Relaxed structures from a DFT study of a free-standing (101) film of 5 cation layers cut from tetragonal (P42/nmc) Hf0.5Zr0.5O2; indexed on a 3.6 × 3.6 × 5.2 Å cell, Hf and Zr in alternate planes, in-plane lattice relaxed, with areas as cut, bare

They can include metastable forms, forms that only their symmetry keeps from distorting, and reference structures, such as a clean host or a free molecule. Many lattices were held, and may come from another functional. Learned potentials proposed many of the starting structures, and made any amorphous part.

A film (10 Hf, 40 O and 10 Zr atoms), relaxed in r2SCAN+rVV10 with the lattice free:
60
Lattice="6.977 0.0019 0 3.4902 6.0571 0 0 0 28" pbc="T T F"
O 3.48 0.198 6.997
O 6.968 0.199 6.997
O 5.226 3.48 7.141
O 8.714 3.481 7.141
Zr 1.736 1.34 7.875
Zr 5.224 1.341 7.875
Hf 3.482 4.38 7.917
Hf 6.971 4.381 7.917
O 3.481 2.224 8.565
O 6.969 2.225 8.565
O 5.226 5.515 8.781
O 8.715 5.516 8.781
O 3.484 4.228 10.026
O 6.972 4.229 10.026
O 1.738 1.551 10.237
O 5.227 1.552 10.237
Zr 5.229 5.438 10.861
Zr 8.717 5.439 10.861
Hf 3.483 2.378 10.973
Hf 6.971 2.379 10.973
O 3.483 0.24 11.552
O 6.971 0.24 11.552
O 5.227 3.579 11.829
O 8.716 3.58 11.829
O 3.484 2.247 13.085
O 6.972 2.248 13.085
O 5.229 5.67 13.361
O 8.717 5.67 13.361
Zr 5.228 3.487 13.922
Zr 8.717 3.488 13.922
Hf 3.483 0.428 14.094
Hf 6.971 0.429 14.094
O 3.484 4.329 14.645
O 6.973 4.33 14.645
O 1.739 1.646 14.925
O 5.228 1.647 14.925
O 3.485 0.32 16.184
O 6.973 0.321 16.184
O 5.23 3.695 16.448
O 8.718 3.696 16.448
Zr 1.741 1.529 17.045
Zr 5.23 1.53 17.045
Hf 3.485 4.535 17.15
Hf 6.974 4.536 17.15
O 3.485 2.393 17.777
O 6.974 2.394 17.777
O 5.23 5.716 17.984
O 8.719 5.717 17.984
O 3.488 4.447 19.229
O 6.976 4.448 19.229
O 1.742 1.695 19.412
O 5.23 1.696 19.412
Hf 3.485 2.565 20.092
Hf 6.973 2.565 20.092
Zr 5.232 5.576 20.114
Zr 8.721 5.577 20.114
O 3.486 0.474 20.872
O 6.975 0.475 20.872
O 5.233 3.675 21.003
O 8.722 3.676 21.003
